Relaxed structures: I4/mcm Ta2Si(101) on P4/mbm V3B2(110)

2 cells of Ta2Si(101) on 2 of V3B2(110), with [010] along [001]; the film is strained by +1.3% and −2.4% in the plane and +0.7% along its normal. The learned potential PET-MAD placed the film on the substrate, for up to three pairs of terminations. DFT then relaxed up to 6 Å on each side of the interface, with the rest of the substrate held and the rest of the film rigid, and the same atoms of each slab alone.

The interface (24 B, 12 Si, 24 Ta and 36 V atoms), relaxed in r2SCAN+rVV10:
96
Lattice="6.0051 0 0 0 8.0583 0 0 0 35.84" pbc="T T F"
V 1.502 2.019 6.675
V 4.504 2.019 6.675
V 3.002 0.015 7.027
V 6.004 0.015 7.027
V 0.001 4.019 7.026
V 3.003 4.019 7.026
V 1.501 6.043 7.729
V 4.503 6.043 7.729
B 0 2.016 8.234
B 3.002 2.016 8.234
V 1.502 0.57 9.11
V 4.504 0.57 9.11
V 1.502 3.458 9.112
V 4.504 3.458 9.112
B 3.002 5.142 9.073
B 6.004 5.142 9.073
B 3.002 6.944 9.072
B 6.004 6.944 9.072
B 0 2.014 10.011
B 3.003 2.014 10.011
V 1.502 6.044 10.541
V 4.504 6.044 10.541
V 0 4.035 11.117
V 3.003 4.035 11.117
V 0.001 8.053 11.114
V 3.003 8.053 11.114
V 1.501 2.014 11.697
V 4.503 2.014 11.697
B 0 6.044 12.226
B 3.002 6.044 12.226
B 3.002 1.115 13.122
B 6.003 1.117 13.122
B 3.001 2.91 13.121
B 6.003 2.912 13.123
V 1.499 4.612 13.122
V 4.504 4.611 13.125
V 1.502 7.475 13.122
V 4.503 7.476 13.123
B 3.001 6.044 14.023
B 6.003 6.045 14.022
V 1.498 2.015 14.545
V 4.498 2.009 14.546
V 0.013 0.001 15.138
V 3.012 4.027 15.14
V 5.993 4.043 15.136
V 2.997 8.047 15.139
V 1.505 6.043 15.736
V 4.502 6.048 15.736
B 2.99 1.985 16.187
B 5.973 2.042 16.207
V 1.468 3.475 17.015
V 1.435 0.59 17.141
V 4.536 0.553 17.053
B 3.03 5.189 17.137
B 0.057 6.904 17.125
V 4.412 3.459 17.178
B 0.011 5.165 17.181
B 2.982 6.926 17.196
B 3.133 1.844 17.884
B 0.02 2.113 17.92
Ta 4.649 6.281 18.78
Ta 1.703 5.716 18.98
Si 2.847 0.06 19.1
Si 5.77 3.965 19.139
Ta 1.818 2.517 19.376
Ta 4.812 1.634 19.752
Ta 0.816 0.013 20.896
Ta 3.685 4.116 20.915
Si 5.84 5.687 21.098
Si 2.815 1.614 21.407
Ta 3.753 7.22 21.477
Ta 0.683 3.264 21.683
Ta 4.825 1.624 22.937
Ta 1.826 5.687 22.869
Si 2.782 3.25 23.234
Si 5.759 7.259 23.162
Ta 4.816 4.873 23.488
Ta 1.79 0.799 23.576
Ta 0.717 3.251 24.829
Ta 3.719 7.28 24.829
Si 5.78 0.811 25.18
Si 2.777 4.841 25.18
Ta 3.714 2.386 25.531
Ta 0.712 6.415 25.531
Ta 1.819 0.803 26.801
Ta 4.821 4.832 26.801
Si 5.762 2.428 27.105
Si 2.759 6.457 27.105
Ta 1.831 3.978 27.469
Ta 4.833 8.008 27.469
Ta 3.705 2.348 28.644
Ta 0.702 6.377 28.644
Ta 0.779 1.391 29.191
Ta 3.781 5.42 29.191
Si 5.831 3.889 29.277
Si 2.829 7.918 29.277

The slab of P4/mbm V3B2(110) alone (24 B and 36 V atoms), relaxed in r2SCAN+rVV10:
60
Lattice="6.0051 0 0 0 8.0583 0 0 0 25.6" pbc="T T F"
V 1.502 2.019 7.203
V 4.504 2.019 7.203
V 3.002 0.015 7.556
V 6.004 0.015 7.556
V 0.001 4.019 7.554
V 3.003 4.019 7.554
V 1.501 6.043 8.257
V 4.503 6.043 8.257
B 0 2.016 8.762
B 3.002 2.016 8.762
V 1.502 0.57 9.638
V 4.504 0.57 9.638
V 1.502 3.458 9.641
V 4.504 3.458 9.641
B 3.002 5.142 9.601
B 6.004 5.142 9.601
B 3.002 6.944 9.6
B 6.004 6.944 9.6
B 0 2.014 10.539
B 3.003 2.014 10.539
V 1.502 6.044 11.069
V 4.504 6.044 11.069
V 0 4.035 11.645
V 3.003 4.035 11.645
V 0.001 8.053 11.643
V 3.003 8.053 11.643
V 1.501 2.014 12.225
V 4.503 2.014 12.225
B 0 6.044 12.754
B 3.002 6.044 12.754
B 0 1.114 13.646
B 3.002 1.114 13.646
B 0 2.914 13.646
B 3.002 2.914 13.646
V 1.501 4.614 13.665
V 4.504 4.614 13.665
V 1.501 7.473 13.664
V 4.504 7.473 13.664
B 0 6.044 14.557
B 3.002 6.044 14.557
V 1.501 2.014 15.079
V 4.504 2.014 15.079
V 0 0.014 15.658
V 3.002 0.014 15.658
V 0 4.015 15.658
V 3.002 4.015 15.658
V 1.501 6.044 16.323
V 4.504 6.044 16.323
B 0 2.014 16.709
B 3.002 2.014 16.709
B 0 5.146 17.584
B 3.002 5.146 17.584
B 0 6.941 17.583
B 3.002 6.941 17.583
V 1.501 0.595 17.698
V 4.504 0.595 17.698
V 1.501 3.434 17.698
V 4.504 3.434 17.698
B 0 2.014 18.408
B 3.003 2.014 18.408

The strained slab of I4/mcm Ta2Si(101) alone (12 Si and 24 Ta atoms), relaxed in r2SCAN+rVV10:
36
Lattice="6.0051 0 0 0 8.0583 0 0 0 24" pbc="T T F"
Si 2.727 0.051 6.89
Si 5.729 4.081 6.89
Ta 1.777 2.554 6.974
Ta 4.782 6.585 6.974
Ta 4.823 1.621 7.492
Ta 1.82 5.651 7.491
Ta 0.719 0.036 8.677
Ta 3.721 4.066 8.677
Si 2.795 1.595 9.065
Si 5.798 5.624 9.065
Ta 0.719 3.2 9.355
Ta 3.721 7.229 9.355
Ta 4.818 1.616 10.696
Ta 1.816 5.646 10.696
Si 2.76 3.212 10.994
Si 5.763 7.241 10.994
Ta 1.793 0.789 11.343
Ta 4.796 4.818 11.343
Ta 0.696 3.207 12.626
Ta 3.698 7.237 12.626
Si 5.758 0.768 12.977
Si 2.756 4.797 12.977
Ta 3.693 2.342 13.328
Ta 0.691 6.371 13.328
Ta 1.798 0.759 14.599
Ta 4.8 4.788 14.599
Si 5.741 2.384 14.902
Si 2.738 6.413 14.902
Ta 1.81 3.934 15.267
Ta 4.812 7.964 15.267
Ta 3.684 2.304 16.441
Ta 0.681 6.333 16.441
Ta 0.758 1.347 16.988
Ta 3.76 5.377 16.988
Si 5.81 3.845 17.074
Si 2.808 7.874 17.074

The interface (24 B, 12 Si, 24 Ta and 36 V atoms), relaxed in r2SCAN+rVV10:
96
Lattice="6.0051 0 0 0 8.0583 0 0 0 36" pbc="T T F"
B 0.002 2.015 6.524
B 3.005 2.015 6.524
V 1.502 0.606 7.193
V 4.505 0.606 7.193
V 1.5 3.428 7.193
V 4.503 3.428 7.193
B 0.001 6.932 7.35
B 3.003 6.932 7.35
B 0.001 5.157 7.351
B 3.003 5.157 7.351
B -0.001 2.015 8.205
B 3.002 2.015 8.205
V 1.502 6.044 8.613
V 4.505 6.044 8.613
V 0 0.011 9.253
V 3.003 0.011 9.253
V 0 4.018 9.255
V 3.002 4.018 9.255
V 1.501 2.014 9.845
V 4.504 2.014 9.845
B 0 6.045 10.362
B 3.003 6.045 10.362
B 3.002 1.115 11.269
B 6.004 1.115 11.269
B -0.001 2.913 11.268
B 3.002 2.913 11.268
V 1.502 4.608 11.265
V 4.504 4.608 11.265
V 1.501 7.48 11.266
V 4.503 7.48 11.266
B 0 6.044 12.15
B 3.002 6.044 12.15
V 1.5 2.017 12.687
V 4.505 2.018 12.688
V 0 4.034 13.287
V 3 4.037 13.29
V 0.001 8.044 13.284
V 3.001 8.045 13.276
V 1.497 6.032 13.862
V 4.504 6.032 13.865
B 0.001 2.017 14.366
B 3.003 2.014 14.356
V 1.502 0.564 15.232
V 4.516 0.553 15.239
V 1.495 3.452 15.282
V 4.508 3.454 15.267
B 0.017 5.143 15.337
B 0.011 6.937 15.348
B 2.986 6.921 15.302
B 2.973 5.127 15.357
B 0.016 1.976 16.117
B 3.039 2.037 16.098
V 4.468 6.028 16.651
V 1.509 6.078 16.785
V 3.042 0.005 17.281
V 5.945 4.059 17.395
V 2.881 3.973 17.529
V 5.893 8.014 17.485
V 1.571 1.848 17.609
V 4.534 2.027 17.648
Ta 3.692 6.316 19.212
Si 1.541 7.842 19.311
Si 4.453 3.825 19.458
Ta 0.505 2.349 19.595
Ta 0.624 5.418 19.752
Ta 3.534 1.366 19.963
Ta 2.511 3.87 21.236
Ta 5.576 7.884 21.165
Si 4.614 5.459 21.474
Si 1.589 1.404 21.639
Ta 2.521 7.019 21.763
Ta 5.498 3.036 21.924
Ta 3.618 1.41 23.203
Ta 0.63 5.457 23.165
Si 1.573 3.016 23.517
Si 4.561 7.042 23.452
Ta 0.602 0.573 23.849
Ta 3.617 4.638 23.812
Ta 5.519 3.022 25.113
Ta 2.517 7.052 25.113
Si 4.577 0.583 25.463
Si 1.575 4.612 25.463
Ta 2.512 2.157 25.814
Ta 5.514 6.186 25.814
Ta 0.616 0.574 27.085
Ta 3.619 4.603 27.085
Si 4.56 2.199 27.389
Si 1.557 6.228 27.389
Ta 0.629 3.749 27.753
Ta 3.631 7.779 27.753
Ta 2.503 2.119 28.928
Ta 5.505 6.148 28.928
Ta 5.582 1.163 29.474
Ta 2.579 5.192 29.474
Si 4.629 3.66 29.561
Si 1.627 7.689 29.561

The slab of P4/mbm V3B2(110) alone (24 B and 36 V atoms), relaxed in r2SCAN+rVV10:
60
Lattice="6.0051 0 0 0 8.0583 0 0 0 25.6" pbc="T T F"
B 0.002 2.015 7.209
B 3.005 2.015 7.209
V 1.502 0.606 7.879
V 4.505 0.606 7.879
V 1.5 3.428 7.879
V 4.503 3.428 7.879
B 0.001 5.157 8.037
B 3.003 5.157 8.037
B 0.001 6.932 8.036
B 3.003 6.932 8.036
B -0.001 2.015 8.891
B 3.002 2.015 8.891
V 1.502 6.044 9.299
V 4.505 6.044 9.299
V 0 0.011 9.939
V 3.003 0.011 9.939
V 0 4.018 9.941
V 3.002 4.018 9.941
V 1.501 2.014 10.531
V 4.504 2.014 10.531
B 0 6.045 11.047
B 3.003 6.045 11.047
B 3.002 1.115 11.955
B 6.004 1.115 11.955
B -0.001 2.913 11.954
B 3.002 2.913 11.954
V 1.502 4.608 11.951
V 4.504 4.608 11.951
V 1.501 7.48 11.952
V 4.503 7.48 11.952
B 0 6.044 12.836
B 3.002 6.044 12.836
V 1.501 2.015 13.381
V 4.503 2.015 13.381
V 0 4.036 13.97
V 3.002 4.036 13.97
V 0 8.051 13.97
V 3.002 8.051 13.97
V 1.501 6.044 14.544
V 4.504 6.044 14.544
B 0 2.015 15.062
B 3.002 2.015 15.062
V 1.501 0.573 15.97
V 4.504 0.573 15.97
V 1.501 3.456 15.97
V 4.504 3.456 15.97
B 0 5.142 16.007
B 3.002 5.142 16.007
B 0 6.946 16.007
B 3.002 6.946 16.007
B 0 2.015 16.846
B 3.002 2.015 16.846
V 1.501 6.043 17.354
V 4.504 6.043 17.354
V 0 0.05 18.031
V 3.002 0.05 18.031
V 0 3.981 18.03
V 3.002 3.981 18.03
V 1.501 2.014 18.416
V 4.503 2.014 18.416

The interface (24 B, 12 Si, 24 Ta and 36 V atoms), relaxed in r2SCAN+rVV10:
96
Lattice="6.0051 0 0 0 8.0583 0 0 0 38.4" pbc="T T F"
V 2.996 3.979 7.53
V 5.998 3.979 7.53
V 1.5 5.897 8.13
V 4.502 5.897 8.13
B 0.002 2.092 8.652
B 3.005 2.092 8.652
V 1.503 0.659 9.364
V 4.506 0.659 9.364
B 3.002 6.935 9.392
B 6.004 6.935 9.392
V 1.502 3.473 9.488
V 4.504 3.473 9.488
B 3.002 5.14 9.464
B 6.004 5.14 9.464
B 0.001 2.003 10.37
B 3.003 2.003 10.37
V 1.501 6.054 10.878
V 4.503 6.054 10.878
V 0.001 0.004 11.401
V 3.003 0.004 11.401
V 0 4.042 11.483
V 3.002 4.042 11.483
V 1.501 2.008 12.041
V 4.504 2.008 12.041
B 0 6.059 12.564
B 3.002 6.059 12.564
B 0 1.121 13.456
B 3.002 1.121 13.456
B 0 2.908 13.456
B 3.002 2.908 13.456
V 1.501 4.606 13.456
V 4.504 4.606 13.456
V 1.501 7.482 13.456
V 4.504 7.482 13.456
B -0.001 6.059 14.337
B 3.004 6.056 14.336
V 1.493 2.016 14.922
V 4.498 2.017 14.912
V 2.988 0.03 15.479
V 6.002 0.029 15.475
V 2.992 4.03 15.472
V 6.002 4.021 15.465
V 1.507 6.056 16.005
V 4.5 6.061 15.997
B 2.966 2.002 16.649
B 5.992 1.99 16.659
B 0.009 5.217 17.385
B 3.024 6.947 17.375
B 0.012 6.974 17.38
V 4.466 0.588 17.501
V 1.476 3.487 17.499
V 4.455 3.463 17.459
B 3.014 5.177 17.493
V 1.493 0.583 17.639
B 5.938 2.002 18.471
B 2.925 2.123 18.451
V 1.536 6.149 18.733
V 4.554 6.196 18.754
V 5.832 4.14 19.245
V 2.951 4.13 19.609
Ta 4.256 1.497 20.224
Ta 1.205 2.239 20.444
Si 1.961 7.841 20.633
Ta 0.879 5.419 21.03
Si 4.839 3.808 21.243
Ta 3.945 6.239 21.428
Ta 5.959 7.849 22.549
Ta 2.775 3.704 22.675
Si 4.992 2.148 22.871
Ta 2.879 0.612 23.1
Si 1.95 6.228 23.084
Ta 5.859 4.627 23.462
Ta 0.998 2.166 24.595
Ta 3.972 6.251 24.625
Si 4.896 0.599 24.858
Si 1.945 4.626 24.975
Ta 3.966 2.993 25.236
Ta 0.938 7.078 25.269
Ta 2.872 0.585 26.547
Ta 5.875 4.614 26.547
Si 1.93 3.025 26.897
Si 4.933 7.054 26.897
Ta 5.87 1.451 27.248
Ta 2.867 5.48 27.248
Ta 3.975 3.034 28.519
Ta 0.972 7.063 28.519
Si 1.913 1.409 28.823
Si 4.915 5.438 28.823
Ta 0.984 3.887 29.187
Ta 3.987 7.916 29.187
Ta 5.861 1.488 30.362
Ta 2.858 5.518 30.362
Ta 2.935 2.445 30.908
Ta 5.937 6.474 30.908
Si 4.985 3.977 30.995
Si 1.982 8.006 30.995

The slab of P4/mbm V3B2(110) alone (24 B and 36 V atoms), relaxed in r2SCAN+rVV10:
60
Lattice="6.0051 0 0 0 8.0583 0 0 0 25.6" pbc="T T F"
V 2.996 3.979 6.873
V 5.998 3.979 6.873
V 1.5 5.897 7.472
V 4.502 5.897 7.472
B 0.002 2.092 7.995
B 3.005 2.092 7.995
V 1.503 0.659 8.706
V 4.506 0.659 8.706
B 3.002 6.935 8.735
B 6.004 6.935 8.735
V 1.502 3.473 8.83
V 4.504 3.473 8.83
B 3.002 5.14 8.807
B 6.004 5.14 8.807
B 0.001 2.003 9.712
B 3.003 2.003 9.712
V 1.501 6.054 10.221
V 4.503 6.054 10.221
V 0.001 0.004 10.743
V 3.003 0.004 10.743
V 0 4.042 10.826
V 3.002 4.042 10.826
V 1.501 2.008 11.383
V 4.504 2.008 11.383
B 0 6.059 11.907
B 3.002 6.059 11.907
B 0 1.121 12.798
B 3.002 1.121 12.798
B 0 2.908 12.798
B 3.002 2.908 12.798
V 1.501 4.606 12.798
V 4.504 4.606 12.798
V 1.501 7.482 12.798
V 4.504 7.482 12.798
B 0 6.061 13.693
B 3.002 6.061 13.693
V 1.501 2.013 14.219
V 4.504 2.013 14.219
V 0 4.042 14.797
V 3.002 4.042 14.796
V 0 0.006 14.852
V 3.002 0.006 14.852
V 1.501 6.058 15.391
V 4.504 6.058 15.392
B 0 2.027 15.864
B 3.003 2.027 15.864
V 1.502 3.469 16.797
V 4.503 3.469 16.798
B 0 5.155 16.81
B 3.003 5.155 16.81
V 1.501 0.659 16.857
V 4.504 0.659 16.857
B 0 6.942 16.876
B 3.003 6.942 16.876
B 0 2.102 17.573
B 3.003 2.101 17.573
V 1.501 5.905 18.186
V 4.504 5.904 18.186
V 0 4.131 18.788
V 3 4.131 18.786
